Relaxed structures: Ca2SnSe4

In Ca2SnSe4, every Sn atom was replaced by Si, Ti or Ge. Each began in the structure of Ca2SnSe4, and the atoms and the lattice relaxed within its symmetry.

Ca2SnSe4 (Cmmm), relaxed in PBEsol (VASP):
{"group": "Cmmm", "cell": {"a": 8.402, "b": 11.715, "c": 3.985}, "sites": [["Ca", "4e", 0.25, 0.25, 0], ["Se", "4g", 0.2249, 0.5, 0], ["Se", "4j", 0, 0.266, 0.5], ["Sn", "2c", 0, 0.5, 0.5]]}

Ca2TiSe4 (Cmmm), unstable to distortion according to a learned potential, relaxed in PBEsol (VASP):
{"group": "Cmmm", "cell": {"a": 8.454, "b": 11.398, "c": 3.843}, "sites": [["Ca", "4e", 0.25, 0.25, 0], ["Se", "4g", 0.2082, 0.5, 0], ["Se", "4j", 0, 0.273, 0.5], ["Ti", "2c", 0, 0.5, 0.5]]}

Ca2GeSe4 (Cmmm), relaxed in PBEsol (VASP):
{"group": "Cmmm", "cell": {"a": 8.487, "b": 11.605, "c": 3.856}, "sites": [["Ca", "4e", 0.25, 0.25, 0], ["Ge", "2c", 0, 0.5, 0.5], ["Se", "4g", 0.2101, 0.5, 0], ["Se", "4j", 0, 0.2755, 0.5]]}

Ca2GeSe4 (Cmmm), held on the lattice of Ca2SnSe4, relaxed in r2SCAN (VASP):
{"group": "Cmmm", "cell": {"a": 8.485, "b": 11.811, "c": 4.024}, "sites": [["Ca", "4e", 0.25, 0.25, 0], ["Ge", "2c", 0, 0.5, 0.5], ["Se", "4g", 0.2092, 0.5, 0], ["Se", "4j", 0, 0.2795, 0.5]]}

Ca2GeSe4 (Cmmm), held on the lattice of Ca2SnSe4, relaxed in PBEsol (VASP):
{"group": "Cmmm", "cell": {"a": 8.402, "b": 11.714, "c": 3.985}, "sites": [["Ca", "4e", 0.25, 0.25, 0], ["Ge", "2c", 0, 0.5, 0.5], ["Se", "4g", 0.2102, 0.5, 0], ["Se", "4j", 0, 0.2784, 0.5]]}
